Relaxed structures: P63/mmc MoTe2(0001) on P-4m2 AlInAs2(100) [zincblende (110)]

12 cells of MoTe2(0001) on 5 of AlInAs2(100), with [1-210] along [02-1]; the film is strained by −2.2% and −4.5% in the plane and +2.7% along its normal. The learned potential PET-MAD placed the film on the substrate, for up to three pairs of terminations. DFT then relaxed up to 6 Å on each side of the interface, with the rest of the substrate held and the rest of the film rigid, and the same atoms of each slab alone.

The interface (30 Al, 60 As, 30 In, 48 Mo and 96 Te atoms), relaxed in r2SCAN+rVV10:
264
Lattice="-8.2796 5.8982 0 -4.1398 -11.7964 0 0 0 67.2" pbc="T T F"
As -4.144 -10.325 7.619
As -8.284 -4.427 7.619
As -4.144 -4.427 7.619
As -8.284 1.471 7.619
As -4.144 1.471 7.619
Al -6.213 -9.241 8.361
Al -10.353 -3.343 8.361
Al -6.213 -3.343 8.361
Al -2.074 -3.343 8.361
Al -6.213 2.555 8.361
In -4.138 -11.762 9.85
In -8.278 -5.864 9.85
In -4.138 -5.864 9.85
In -8.278 0.035 9.85
In -4.138 0.035 9.85
As -6.209 -7.475 10.029
As -10.349 -1.577 10.029
As -6.209 -1.577 10.029
As -2.07 -1.577 10.029
As -6.209 4.321 10.029
As -4.14 -10.22 12.016
As -8.28 -4.322 12.016
As -4.14 -4.322 12.016
As -8.28 1.577 12.016
As -4.14 1.577 12.016
Al -6.21 -8.864 12.071
Al -10.35 -2.966 12.071
Al -6.21 -2.966 12.071
Al -2.07 -2.966 12.071
Al -6.21 2.933 12.071
As -6.21 -7.499 14.114
In -8.28 -5.898 14.114
In -4.14 -5.898 14.114
As -10.35 -1.601 14.114
As -6.21 -1.601 14.114
As -2.07 -1.601 14.114
In -8.28 0 14.114
In -4.14 0 14.114
In 0 0 14.114
As -6.21 4.297 14.114
As -4.14 -10.195 16.184
Al -6.21 -8.847 16.184
As -8.28 -4.297 16.184
As -4.14 -4.297 16.184
Al -10.35 -2.949 16.184
Al -6.21 -2.949 16.184
Al -2.07 -2.949 16.184
As -8.28 1.601 16.184
As -4.14 1.601 16.184
Al -6.21 2.949 16.184
As -6.21 -7.499 18.254
In -8.28 -5.898 18.254
In -4.14 -5.898 18.254
As -10.35 -1.601 18.254
As -6.21 -1.601 18.254
As -2.07 -1.601 18.254
In -8.28 0 18.254
In -4.14 0 18.254
In 0 0 18.254
As -6.21 4.297 18.254
As -4.14 -10.195 20.324
Al -6.21 -8.847 20.324
As -8.28 -4.297 20.324
As -4.14 -4.297 20.324
Al -10.35 -2.949 20.324
Al -6.21 -2.949 20.324
Al -2.07 -2.949 20.324
As -8.28 1.601 20.324
As -4.14 1.601 20.324
Al -6.21 2.949 20.324
As -6.21 -7.499 22.393
In -8.28 -5.898 22.393
In -4.14 -5.898 22.393
As -10.35 -1.601 22.393
As -6.21 -1.601 22.393
As -2.07 -1.601 22.393
In -8.28 0 22.393
In -4.14 0 22.393
In 0 0 22.393
As -6.21 4.297 22.393
As -4.14 -10.195 24.463
Al -6.21 -8.847 24.463
As -8.28 -4.297 24.463
As -4.14 -4.297 24.463
Al -10.35 -2.949 24.463
Al -6.21 -2.949 24.463
Al -2.07 -2.949 24.463
As -8.28 1.601 24.463
As -4.14 1.601 24.463
Al -6.21 2.949 24.463
As -6.211 -7.523 26.538
In -12.417 -5.897 26.532
In -8.277 -5.908 26.521
In -4.147 -5.906 26.521
As -10.353 -1.613 26.525
As -6.207 -1.61 26.522
As -2.069 -1.605 26.521
In -8.28 -0.006 26.521
In -4.14 0.003 26.53
As -6.209 4.285 26.531
As -4.144 -10.19 28.631
As -8.287 -4.283 28.603
As -4.144 -4.279 28.602
Al -10.354 -2.925 28.631
Al -6.218 -2.923 28.625
Al -2.072 -2.922 28.62
As -8.282 1.625 28.598
As -4.146 1.604 28.631
Al -6.211 2.976 28.642
Al -6.217 -8.83 28.658
In -8.288 -6.28 30.242
In -4.136 -6.281 30.235
In -8.287 -0.379 30.224
In -4.153 -0.405 30.267
In -8.284 5.501 30.276
As -6.212 -7.679 30.825
As -10.343 -1.796 30.806
As -6.239 -1.807 30.802
As -2.076 -1.829 30.816
As -6.207 4.089 30.829
Te -6.131 -9.254 34.197
Te -3.055 -7.761 34.218
Te -8.865 -7.265 34.189
Te -5.775 -5.783 34.187
Te -11.658 -5.299 34.165
Te -2.683 -4.322 34.176
Te -8.537 -3.828 34.151
Te -5.414 -2.365 34.211
Te -2.345 -0.864 34.228
Te -8.2 -0.38 34.168
Te -5.081 1.085 34.159
Te -7.865 3.051 34.172
Mo -4.175 -9.411 36.036
Mo -6.902 -7.428 36.023
Mo -3.823 -5.934 36.038
Mo -9.687 -5.448 36.004
Mo -6.589 -3.987 36.023
Mo -3.457 -2.523 36.042
Mo -9.335 -2.026 36.001
Mo -6.23 -0.538 36.007
Mo -3.146 0.941 36.048
Mo -9.003 1.42 36.016
Mo -5.89 2.889 36
Mo -8.64 4.866 36.02
Te -8.889 -7.268 37.837
Te -8.198 -0.395 37.843
Te -7.849 3.049 37.849
Te -6.13 -9.231 37.881
Te -3.018 -7.764 37.854
Te -5.788 -5.787 37.871
Te -11.637 -5.311 37.865
Te -2.667 -4.324 37.882
Te -8.552 -3.826 37.853
Te -5.442 -2.349 37.857
Te -2.326 -0.876 37.872
Te -5.112 1.091 37.864
Te -4.156 -9.388 41.392
Te -6.916 -7.422 41.392
Te -3.811 -5.948 41.392
Te -9.676 -5.456 41.392
Te -6.571 -3.982 41.392
Te -3.466 -2.507 41.392
Te -9.331 -2.015 41.392
Te -0.362 -1.032 41.392
Te -6.226 -0.541 41.392
Te -3.121 0.934 41.392
Te -8.986 1.425 41.392
Te -5.881 2.9 41.392
Mo -6.12 -9.231 43.231
Mo -3.015 -7.756 43.231
Mo -8.88 -7.264 43.231
Mo -5.775 -5.79 43.231
Mo -11.64 -5.298 43.231
Mo -2.67 -4.315 43.231
Mo -8.535 -3.824 43.231
Mo -5.43 -2.349 43.231
Mo -2.325 -0.875 43.231
Mo -8.19 -0.383 43.231
Mo -5.085 1.091 43.231
Mo -7.845 3.058 43.231
Te -4.157 -9.388 45.071
Te -6.917 -7.422 45.071
Te -3.812 -5.947 45.071
Te -9.676 -5.456 45.071
Te -6.572 -3.981 45.071
Te -3.467 -2.507 45.071
Te -9.331 -2.015 45.071
Te -0.362 -1.032 45.071
Te -6.227 -0.541 45.071
Te -3.122 0.934 45.071
Te -8.986 1.425 45.071
Te -5.882 2.9 45.071
Te -6.122 -9.229 48.698
Te -3.017 -7.754 48.698
Te -8.882 -7.263 48.698
Te -5.777 -5.788 48.698
Te -11.642 -5.297 48.698
Te -2.672 -4.314 48.698
Te -8.537 -3.822 48.698
Te -5.432 -2.348 48.698
Te -2.327 -0.873 48.698
Te -8.192 -0.381 48.698
Te -5.087 1.093 48.698
Te -7.847 3.059 48.698
Mo -4.158 -9.386 50.537
Mo -6.918 -7.42 50.537
Mo -3.813 -5.946 50.537
Mo -9.678 -5.454 50.537
Mo -6.573 -3.979 50.537
Mo -3.468 -2.505 50.537
Mo -9.333 -2.013 50.537
Mo -0.363 -1.03 50.537
Mo -6.228 -0.539 50.537
Mo -3.123 0.936 50.537
Mo -8.988 1.427 50.537
Mo -5.883 2.902 50.537
Te -6.121 -9.229 52.378
Te -3.016 -7.755 52.378
Te -8.881 -7.263 52.378
Te -5.776 -5.789 52.378
Te -11.64 -5.297 52.378
Te -2.671 -4.314 52.378
Te -8.536 -3.823 52.378
Te -5.431 -2.348 52.378
Te -2.326 -0.874 52.378
Te -8.191 -0.382 52.378
Te -5.086 1.092 52.378
Te -7.846 3.059 52.378
Te -4.15 -9.383 55.923
Te -6.91 -7.417 55.923
Te -3.805 -5.942 55.923
Te -9.67 -5.451 55.923
Te -6.565 -3.976 55.923
Te -3.46 -2.502 55.923
Te -9.325 -2.01 55.923
Te -6.22 -0.536 55.923
Te -3.115 0.939 55.923
Te -8.98 1.43 55.923
Te -5.875 2.905 55.923
Te -8.635 4.871 55.923
Mo -6.116 -9.225 57.762
Mo -3.011 -7.75 57.762
Mo -8.876 -7.259 57.762
Mo -5.771 -5.784 57.762
Mo -11.635 -5.293 57.762
Mo -2.666 -4.31 57.762
Mo -8.53 -3.818 57.762
Mo -5.426 -2.344 57.762
Mo -2.321 -0.869 57.762
Mo -8.186 -0.378 57.762
Mo -5.081 1.097 57.762
Mo -7.84 3.063 57.762
Te -4.15 -9.383 59.596
Te -6.91 -7.417 59.596
Te -3.805 -5.943 59.596
Te -9.67 -5.451 59.596
Te -6.565 -3.976 59.596
Te -3.46 -2.502 59.596
Te -9.325 -2.01 59.596
Te -6.22 -0.536 59.596
Te -3.115 0.939 59.596
Te -8.98 1.43 59.596
Te -5.875 2.905 59.596
Te -8.635 4.871 59.596

The strained slab of P63/mmc MoTe2(0001) alone (48 Mo and 96 Te atoms), relaxed in r2SCAN+rVV10:
144
Lattice="-8.2796 5.8982 0 -4.1398 -11.7964 0 0 0 40.32" pbc="T T F"
Te -6.135 -9.242 7.452
Te -3.029 -7.767 7.454
Te -8.894 -7.275 7.453
Te -5.789 -5.802 7.454
Te -11.654 -5.31 7.454
Te -2.685 -4.326 7.453
Te -8.549 -3.835 7.453
Te -5.444 -2.36 7.453
Te -2.339 -0.885 7.454
Te -8.204 -0.394 7.454
Te -5.1 1.081 7.453
Te -7.859 3.047 7.453
Mo -4.173 -9.398 9.287
Mo -6.933 -7.433 9.288
Mo -3.828 -5.957 9.288
Mo -9.692 -5.466 9.288
Mo -6.588 -3.991 9.289
Mo -3.482 -2.516 9.288
Mo -9.347 -2.025 9.289
Mo -0.378 -1.042 9.288
Mo -6.242 -0.55 9.288
Mo -3.138 0.924 9.288
Mo -9.002 1.417 9.289
Mo -5.898 2.89 9.289
Te -6.137 -9.242 11.128
Te -3.032 -7.767 11.129
Te -8.896 -7.275 11.128
Te -5.792 -5.801 11.128
Te -11.657 -5.309 11.127
Te -2.687 -4.326 11.128
Te -8.552 -3.835 11.128
Te -5.446 -2.36 11.128
Te -2.341 -0.886 11.129
Te -8.206 -0.395 11.128
Te -5.101 1.081 11.128
Te -7.859 3.048 11.128
Te -4.155 -9.385 14.664
Te -6.915 -7.419 14.664
Te -3.81 -5.945 14.664
Te -9.674 -5.453 14.664
Te -6.57 -3.979 14.664
Te -3.465 -2.504 14.664
Te -9.329 -2.012 14.664
Te -6.225 -0.538 14.664
Te -3.12 0.937 14.664
Te -8.985 1.428 14.664
Te -5.88 2.903 14.664
Te -8.64 4.869 14.664
Mo -6.119 -9.227 16.503
Mo -3.014 -7.753 16.503
Mo -8.878 -7.261 16.503
Mo -5.774 -5.787 16.503
Mo -11.638 -5.295 16.503
Mo -2.669 -4.312 16.503
Mo -8.533 -3.821 16.503
Mo -5.428 -2.346 16.503
Mo -2.324 -0.872 16.503
Mo -8.188 -0.38 16.503
Mo -5.083 1.094 16.503
Mo -7.843 3.061 16.503
Te -4.155 -9.385 18.343
Te -6.915 -7.419 18.343
Te -3.81 -5.944 18.343
Te -9.675 -5.453 18.343
Te -6.57 -3.978 18.343
Te -3.465 -2.504 18.343
Te -9.33 -2.012 18.343
Te -0.36 -1.029 18.343
Te -6.225 -0.538 18.343
Te -3.12 0.937 18.343
Te -8.985 1.429 18.343
Te -5.88 2.903 18.343
Te -6.12 -9.226 21.97
Te -3.016 -7.751 21.97
Te -8.88 -7.26 21.97
Te -5.775 -5.785 21.97
Te -11.64 -5.294 21.97
Te -2.671 -4.311 21.97
Te -8.535 -3.819 21.97
Te -5.43 -2.345 21.97
Te -2.325 -0.87 21.97
Te -8.19 -0.378 21.97
Te -5.085 1.096 21.97
Te -7.845 3.062 21.97
Mo -4.156 -9.383 23.809
Mo -6.916 -7.417 23.809
Mo -3.812 -5.942 23.809
Mo -9.676 -5.451 23.809
Mo -6.571 -3.976 23.809
Mo -3.466 -2.502 23.809
Mo -9.331 -2.01 23.809
Mo -0.362 -1.027 23.809
Mo -6.226 -0.536 23.809
Mo -3.122 0.939 23.809
Mo -8.986 1.43 23.809
Mo -5.881 2.905 23.809
Te -6.119 -9.226 25.65
Te -3.014 -7.752 25.65
Te -8.879 -7.26 25.65
Te -5.774 -5.786 25.65
Te -11.639 -5.294 25.65
Te -2.669 -4.311 25.65
Te -8.534 -3.82 25.65
Te -5.429 -2.345 25.65
Te -2.324 -0.871 25.65
Te -8.189 -0.379 25.65
Te -5.084 1.096 25.65
Te -7.844 3.061 25.65
Te -4.149 -9.38 29.195
Te -6.909 -7.414 29.195
Te -3.804 -5.939 29.195
Te -9.668 -5.448 29.195
Te -6.564 -3.973 29.195
Te -3.459 -2.499 29.195
Te -9.323 -2.007 29.195
Te -6.218 -0.533 29.195
Te -3.114 0.942 29.195
Te -8.978 1.433 29.195
Te -5.874 2.908 29.195
Te -8.633 4.874 29.195
Mo -6.114 -9.222 31.035
Mo -3.009 -7.747 31.035
Mo -8.874 -7.256 31.035
Mo -5.769 -5.781 31.035
Mo -11.634 -5.29 31.035
Mo -2.664 -4.307 31.035
Mo -8.529 -3.815 31.035
Mo -5.424 -2.341 31.035
Mo -2.319 -0.866 31.035
Mo -8.184 -0.375 31.035
Mo -5.079 1.1 31.035
Mo -7.839 3.066 31.035
Te -4.149 -9.38 32.868
Te -6.909 -7.414 32.868
Te -3.804 -5.94 32.868
Te -9.668 -5.448 32.868
Te -6.564 -3.974 32.868
Te -3.459 -2.499 32.868
Te -9.323 -2.007 32.868
Te -6.219 -0.533 32.868
Te -3.114 0.942 32.868
Te -8.979 1.433 32.868
Te -5.874 2.908 32.868
Te -8.633 4.874 32.868

The interface (30 Al, 60 As, 30 In, 48 Mo and 96 Te atoms), relaxed in r2SCAN+rVV10:
264
Lattice="-8.2796 5.8982 0 -4.1398 -11.7964 0 0 0 67.2" pbc="T T F"
As -6.212 -7.72 7.578
As -10.351 -1.822 7.578
As -6.212 -1.822 7.578
As -2.072 -1.822 7.578
As -6.212 4.077 7.578
In -8.281 -6.338 8.232
In -4.142 -6.338 8.232
In -8.281 -0.44 8.232
In -4.142 -0.44 8.232
In -8.281 5.458 8.232
As -4.139 -10.197 9.824
Al -6.208 -8.849 9.759
As -8.278 -4.299 9.824
As -4.139 -4.299 9.824
Al -10.348 -2.951 9.759
Al -6.208 -2.951 9.759
Al -2.068 -2.951 9.759
As -8.278 1.599 9.824
As -4.139 1.6 9.824
Al -6.208 2.947 9.759
As -6.206 -7.53 11.881
In -8.275 -5.912 11.92
In -4.136 -5.912 11.92
As -10.346 -1.632 11.881
As -6.206 -1.632 11.881
As -2.066 -1.631 11.881
In -8.275 -0.014 11.92
In -4.136 -0.014 11.92
As -6.206 4.267 11.881
In -8.275 5.884 11.92
As -4.14 -10.195 13.965
Al -6.21 -8.847 13.965
As -8.28 -4.297 13.965
As -4.14 -4.297 13.965
Al -10.35 -2.949 13.965
Al -6.21 -2.949 13.965
Al -2.07 -2.949 13.965
As -8.28 1.601 13.965
As -4.14 1.601 13.965
Al -6.21 2.949 13.965
As -6.21 -7.499 16.035
In -8.28 -5.898 16.035
In -4.14 -5.898 16.035
As -10.35 -1.601 16.035
As -6.21 -1.601 16.035
As -2.07 -1.601 16.035
In -8.28 0 16.035
In -4.14 0 16.035
In 0 0 16.035
As -6.21 4.297 16.035
As -4.14 -10.195 18.105
Al -6.21 -8.847 18.105
As -8.28 -4.297 18.105
As -4.14 -4.297 18.105
Al -10.35 -2.949 18.105
Al -6.21 -2.949 18.105
Al -2.07 -2.949 18.105
As -8.28 1.601 18.105
As -4.14 1.601 18.105
Al -6.21 2.949 18.105
As -6.21 -7.499 20.174
In -8.28 -5.898 20.174
In -4.14 -5.898 20.174
As -10.35 -1.601 20.174
As -6.21 -1.601 20.174
As -2.07 -1.601 20.174
In -8.28 0 20.174
In -4.14 0 20.174
In 0 0 20.174
As -6.21 4.297 20.174
As -4.14 -10.195 22.244
Al -6.21 -8.847 22.244
As -8.28 -4.297 22.244
As -4.14 -4.297 22.244
Al -10.35 -2.949 22.244
Al -6.21 -2.949 22.244
Al -2.07 -2.949 22.244
As -8.28 1.601 22.244
As -4.14 1.601 22.244
Al -6.21 2.949 22.244
As -6.21 -7.499 24.314
In -8.28 -5.898 24.314
In -4.14 -5.898 24.314
As -10.35 -1.601 24.314
As -6.21 -1.601 24.314
As -2.07 -1.601 24.314
In -8.28 0 24.314
In -4.14 0 24.314
In 0 0 24.314
As -6.21 4.297 24.314
As -4.144 -10.229 26.421
Al -6.213 -8.866 26.352
As -8.285 -4.317 26.405
As -4.141 -4.318 26.409
Al -10.357 -2.963 26.354
Al -6.212 -2.958 26.357
Al -2.072 -2.956 26.36
As -8.283 1.581 26.41
As -4.144 1.573 26.419
Al -6.213 2.939 26.36
As -6.216 -7.467 28.392
As -10.349 -1.568 28.397
As -6.214 -1.566 28.405
As -2.077 -1.58 28.423
As -6.217 4.32 28.417
In -4.149 -11.765 28.59
In -8.285 -5.864 28.553
In -4.146 -5.865 28.559
In -8.282 0.042 28.567
In -4.144 0.037 28.584
Al -6.219 -9.224 30.066
Al -2.084 -3.357 30.086
Al -10.349 -3.336 30.062
Al -6.221 -3.346 30.058
Al -6.215 2.55 30.087
As -4.147 -10.301 30.804
As -4.165 -4.451 30.799
As -8.282 -4.446 30.791
As -8.287 1.446 30.822
As -4.136 1.466 30.824
Te -6.639 -9.69 34.211
Te -3.54 -8.216 34.208
Te -9.418 -7.727 34.201
Te -6.306 -6.253 34.19
Te -12.17 -5.782 34.233
Te -3.179 -4.783 34.239
Te -5.967 -2.81 34.199
Te -2.85 -1.342 34.193
Te -8.728 -0.854 34.212
Te -5.635 0.624 34.216
Te -8.382 2.607 34.245
Te -9.092 -4.283 34.252
Mo -4.674 -9.852 36.048
Mo -7.45 -7.877 36.038
Mo -4.351 -6.415 36.047
Mo -7.098 -4.448 36.039
Mo -3.998 -2.962 36.041
Mo -3.653 0.464 36.032
Mo -10.211 -5.937 36.068
Mo -9.872 -2.463 36.071
Mo -0.909 -1.491 36.072
Mo -6.768 -1.013 36.052
Mo -9.498 0.953 36.068
Mo -6.407 2.443 36.056
Te -6.654 -9.696 37.871
Te -3.558 -8.215 37.899
Te -9.401 -7.736 37.899
Te -6.311 -6.254 37.884
Te -12.175 -5.759 37.904
Te -3.205 -4.777 37.883
Te -9.063 -4.289 37.89
Te -5.961 -2.821 37.883
Te -2.874 -1.335 37.894
Te -8.716 -0.85 37.912
Te -5.614 0.623 37.881
Te -8.372 2.597 37.904
Te -4.683 -9.855 41.426
Te -7.443 -7.888 41.426
Te -4.338 -6.414 41.426
Te -10.203 -5.922 41.426
Te -7.098 -4.448 41.426
Te -3.993 -2.973 41.426
Te -9.858 -2.482 41.426
Te -0.888 -1.499 41.426
Te -6.753 -1.007 41.426
Te -3.648 0.467 41.426
Te -9.513 0.959 41.426
Te -6.408 2.433 41.426
Mo -6.647 -9.697 43.265
Mo -3.542 -8.222 43.265
Mo -9.407 -7.731 43.265
Mo -6.302 -6.256 43.265
Mo -12.166 -5.765 43.265
Mo -3.197 -4.782 43.265
Mo -9.062 -4.29 43.265
Mo -5.957 -2.816 43.265
Mo -2.852 -1.341 43.265
Mo -8.717 -0.85 43.265
Mo -5.612 0.625 43.265
Mo -8.372 2.591 43.265
Te -4.683 -9.854 45.105
Te -7.443 -7.888 45.105
Te -4.338 -6.414 45.105
Te -10.203 -5.922 45.105
Te -7.098 -4.447 45.105
Te -3.993 -2.973 45.105
Te -9.858 -2.481 45.105
Te -0.888 -1.498 45.105
Te -6.753 -1.007 45.105
Te -3.648 0.468 45.105
Te -9.513 0.959 45.105
Te -6.408 2.434 45.105
Te -6.649 -9.695 48.732
Te -3.544 -8.22 48.732
Te -9.409 -7.729 48.732
Te -6.304 -6.254 48.732
Te -12.168 -5.763 48.732
Te -3.199 -4.78 48.732
Te -9.063 -4.288 48.732
Te -5.959 -2.814 48.732
Te -2.854 -1.339 48.732
Te -8.719 -0.848 48.732
Te -5.614 0.627 48.732
Te -8.373 2.593 48.732
Mo -4.685 -9.852 50.571
Mo -7.445 -7.886 50.571
Mo -4.34 -6.412 50.571
Mo -10.204 -5.92 50.571
Mo -7.1 -4.446 50.571
Mo -3.995 -2.971 50.571
Mo -9.859 -2.48 50.571
Mo -0.89 -1.497 50.571
Mo -6.755 -1.005 50.571
Mo -3.65 0.469 50.571
Mo -9.514 0.961 50.571
Mo -6.41 2.436 50.571
Te -6.647 -9.696 52.412
Te -3.543 -8.221 52.412
Te -9.407 -7.73 52.412
Te -6.302 -6.255 52.412
Te -12.167 -5.763 52.412
Te -3.197 -4.78 52.412
Te -9.062 -4.289 52.412
Te -5.957 -2.814 52.412
Te -2.853 -1.34 52.412
Te -8.717 -0.848 52.412
Te -5.612 0.626 52.412
Te -8.372 2.592 52.412
Te -4.677 -9.849 55.957
Te -7.437 -7.883 55.957
Te -4.332 -6.409 55.957
Te -10.197 -5.917 55.957
Te -7.092 -4.443 55.957
Te -3.987 -2.968 55.957
Te -9.852 -2.477 55.957
Te -0.882 -1.494 55.957
Te -6.747 -1.002 55.957
Te -3.642 0.472 55.957
Te -9.507 0.964 55.957
Te -6.402 2.439 55.957
Mo -6.642 -9.691 57.797
Mo -3.537 -8.217 57.797
Mo -9.402 -7.725 57.797
Mo -6.297 -6.251 57.797
Mo -12.162 -5.759 57.797
Mo -3.192 -4.776 57.797
Mo -9.057 -4.285 57.797
Mo -5.952 -2.81 57.797
Mo -2.847 -1.335 57.797
Mo -8.712 -0.844 57.797
Mo -5.607 0.631 57.797
Mo -8.367 2.597 57.797
Te -4.677 -9.85 59.63
Te -7.437 -7.883 59.63
Te -4.332 -6.409 59.63
Te -10.197 -5.917 59.63
Te -7.092 -4.443 59.63
Te -3.987 -2.968 59.63
Te -9.852 -2.477 59.63
Te -0.882 -1.494 59.63
Te -6.747 -1.002 59.63
Te -3.642 0.472 59.63
Te -9.507 0.964 59.63
Te -6.402 2.438 59.63
